Relaxed surfaces of Mg3V2O8 (C2/m)

Miller indices refer to the conventional cell with roughly a = 9.9 Å, b = 6.0 Å, c = 5.1 Å, beta = 110.9°. A slab's termination, or an adsorbate's site, needn't be the most stable one. Unless it was free, the lattice is the bulk crystal's, which may come from another functional.

A (31-2) slab (15 Mg, 40 O and 10 V atoms), relaxed in r2SCAN:
65
Lattice="6.4467 0 0 1.8165 10.0999 0 0 0 26.9372" pbc="T T F"
O 3.357 8.764 7.198
O 2.388 6.501 8.24
O 1.455 1.482 8.337
V 2.985 8.054 8.571
Mg 6.038 0.926 8.693
O 4.063 0.52 8.852
Mg 2.255 4.849 9.206
V 2.702 1.459 9.447
O 6.921 4.12 9.446
O 1.715 9.172 9.393
O 4.46 7.845 9.558
O 3.188 3.115 9.749
Mg 6.184 8.773 9.725
O 5.951 1.804 10.498
O 6.851 6.879 10.639
O 2.055 0.728 10.876
V 6.491 3.383 10.866
Mg 4.83 6.4 10.85
O 2.89 5.649 10.991
Mg 1.925 10.01 11.28
O 5.271 4.5 11.576
O 6.306 9.384 11.693
Mg 3.371 3.798 11.775
V 1.653 6.682 11.774
O 1.395 3.231 11.906
O 2.339 8.19 12.167
O 4.051 2.06 12.726
O 4.983 7.171 12.71
Mg 2.07 1.467 12.836
V 5.636 8.698 13.087
O 6.582 0.759 13.174
O 7.458 5.953 13.161
Mg 5.471 5.255 13.469
O 3.484 4.558 13.777
O 4.359 9.751 13.763
V 5.306 1.812 13.85
Mg 2.425 9.043 14.102
O 5.959 3.34 14.227
O 6.891 8.451 14.212
O 2.156 2.32 14.77
O 3.1 7.279 15.032
O 4.636 1.126 15.244
V 2.842 3.828 15.163
Mg 7.57 6.713 15.162
O 5.671 6.01 15.361
Mg 2.57 0.5 15.657
O 1.605 4.861 15.946
Mg 6.111 4.11 16.087
V 4.451 7.127 16.071
O 2.44 9.782 16.061
O 4.09 3.631 16.298
O 4.991 8.706 16.439
Mg 4.758 1.737 17.212
O 7.753 7.395 17.188
O 6.482 2.665 17.379
O 2.78 1.338 17.544
O 4.021 6.39 17.491
V 1.793 9.051 17.491
Mg 2.24 5.661 17.731
O 6.878 9.99 18.085
Mg 4.904 9.585 18.244
V 1.511 2.456 18.367
O 3.04 9.028 18.6
O 2.107 4.009 18.697
O 1.138 1.746 19.74

A (111) slab (12 Mg, 32 O and 8 V atoms), relaxed in r2SCAN:
52
Lattice="5.7707 0 0 1.5583 7.7363 0 0 0 27.8876" pbc="T T F"
O 3.229 7.225 7.266
O 3.475 4.639 7.92
V 3.393 6.235 8.5
Mg 4.412 3.143 8.615
O 3.178 1.683 8.807
O 6.034 1.874 8.759
Mg 4.672 0.311 9.217
O 4.975 6.516 9.267
O 1.916 6.583 9.598
V 1.732 2.046 9.683
Mg 6.229 5.214 10.057
O 1.819 3.651 10.275
O 4.869 3.685 10.496
O 1.782 1.022 11.05
O 4.852 1.01 11.205
Mg 2.101 7.219 11.538
V 4.882 2.59 11.812
O 3.569 5.811 12.04
O 6.433 5.785 11.968
Mg 2.059 4.333 12.349
O 6.314 2.871 12.677
O 3.436 2.9 12.81
V 4.97 6.096 12.956
Mg 1.998 1.432 13.09
O 4.964 7.694 13.528
O 2.218 7.663 13.598
O 4.96 5.042 14.289
O 2.214 5.011 14.359
Mg 3.622 3.537 14.798
V 2.208 6.609 14.931
O 2.184 2.069 15.078
O 5.076 2.098 15.21
Mg 3.56 0.636 15.538
O 3.609 6.894 15.848
O 6.516 6.92 15.919
V 0.738 2.378 16.076
Mg 5.077 5.486 16.349
O 6.539 3.959 16.683
O 3.837 3.947 16.838
O 0.751 1.284 17.392
O 3.801 1.318 17.613
Mg 6.72 7.491 17.831
V 3.888 2.922 18.205
O 5.262 6.122 18.29
O 2.203 6.189 18.621
Mg 0.948 4.658 18.671
O 5.356 3.095 19.128
O 2.442 3.285 19.081
Mg 1.208 1.825 19.272
V 3.785 6.47 19.388
O 2.145 0.329 19.968
O 3.949 5.48 20.622

A (210) slab (18 Mg, 48 O and 12 V atoms), relaxed in r2SCAN:
78
Lattice="5.126 0 0 -1.6112 15.1281 0 0 0 25.6098" pbc="T T F"
O 3.52 3.834 6.659
O 1.747 10.812 7.204
V 2.66 3.394 7.923
O 2.498 1.674 8.005
O -0.635 8.847 8.073
Mg 2.65 9.329 8.111
O 1.379 4.62 8.171
O 2.379 13.284 8.277
V 1.621 11.765 8.552
Mg 3.331 0.152 8.754
O 1.734 7.761 8.831
O -0.045 11.944 9.005
Mg 2.631 5.914 9.097
V 0.107 8.086 9.344
O 0.049 0.357 9.361
O 3.549 4.005 9.389
Mg -0.992 13.649 9.391
O -0.662 6.605 9.598
O 2.474 10.669 9.7
Mg 0.211 4.561 9.767
O 0.849 14.222 10.293
O 0.972 2.758 10.358
O -0.002 9.234 10.733
Mg -0.873 11.166 10.736
V 0.122 1.363 10.774
O 1.744 5.425 10.848
O 3.191 13.019 11.039
O 3.615 1.672 11.184
Mg 2.694 3.568 11.175
V 1.625 13.404 11.571
O 2.503 8.017 11.736
Mg 1.7 9.954 11.727
O 0.848 11.901 11.735
O 0.881 0.562 12.084
O 4.416 4.121 12.128
V 1.699 6.556 12.2
O 0.077 6.874 12.635
Mg -0.869 8.67 12.629
O 3.491 10.632 12.572
Mg 2.627 1.274 12.981
O 1.68 3.07 12.975
O 1.782 14.44 13.038
V 0.059 3.388 13.41
O 2.467 5.823 13.482
O 0.877 9.381 13.526
O 4.381 1.927 13.874
O -0.702 13.171 13.874
Mg -1.554 15.118 13.883
V 3.648 11.668 14.039
Mg 4.19 6.376 14.434
O 3.269 8.272 14.426
O 2.081 12.053 14.571
O 0.013 4.519 14.762
V 1.636 8.58 14.836
O 1.759 0.71 14.877
Mg 1.02 13.906 14.874
O 0.785 7.186 15.251
O -0.702 10.85 15.317
Mg 1.547 5.383 15.843
O 2.798 14.403 15.91
O 2.419 3.339 16.012
O 3.334 5.938 16.221
O 1.709 9.587 16.249
Mg 1.138 11.423 16.219
V 1.65 1.858 16.266
Mg 4.252 4.03 16.513
O 0.192 13.128 16.605
O 0.023 2.183 16.779
Mg 3.553 9.792 16.856
V 3.651 13.307 17.058
O 2.894 11.788 17.333
O 0.379 5.324 17.439
Mg 4.233 0.615 17.498
O 2.392 1.097 17.537
O -0.741 8.27 17.605
V 4.224 6.55 17.687
O 3.525 14.26 18.406
O 3.363 6.11 18.951

A (010) slab (12 Mg, 32 O and 8 V atoms), relaxed in r2SCAN:
52
Lattice="5.126 0 0 -1.6112 9.2113 0 0 0 26.4394" pbc="T T F"
O 4.104 1.338 7.328
O -0.589 7.874 7.328
Mg 2.563 0 7.371
O 1.511 1.106 8.598
O 2.004 8.105 8.598
V -0.085 1.771 8.662
V 3.6 7.44 8.662
O 0.137 3.514 8.773
O 3.378 5.697 8.773
Mg 1.757 4.606 9.012
Mg 2.563 0 10.116
O 4.304 1.143 10.077
O -0.789 8.068 10.077
Mg -0.806 4.606 10.243
O 2.618 3.441 10.378
O 0.897 5.77 10.378
Mg 0 0 11.649
O 1.74 1.089 11.711
O 0.209 3.489 11.738
O 3.306 5.722 11.738
O 1.774 8.122 11.711
V 1.79 2.87 11.757
V 1.724 6.341 11.757
O 2.557 3.453 13.15
Mg -0.806 4.606 13.169
O 0.958 5.758 13.15
Mg 2.563 0 13.271
O 4.326 1.152 13.289
O -0.812 8.059 13.289
O 1.548 1.116 14.702
V -0.033 1.736 14.682
O 0.017 3.517 14.729
O 3.498 5.695 14.729
V 3.548 7.476 14.682
O 1.967 8.095 14.702
Mg 1.757 4.606 14.79
O 4.265 1.165 16.062
O -0.75 8.047 16.062
Mg 2.563 0 16.196
Mg -0.806 4.606 16.324
O 2.58 3.463 16.363
O 0.935 5.749 16.363
Mg 0 0 17.427
O 1.62 1.092 17.667
O 1.895 8.119 17.667
V 1.843 2.834 17.777
O 0.246 3.5 17.841
O 3.269 5.712 17.841
V 1.672 6.377 17.777
O 2.78 3.268 19.112
Mg -0.806 4.606 19.068
O 0.735 5.943 19.112
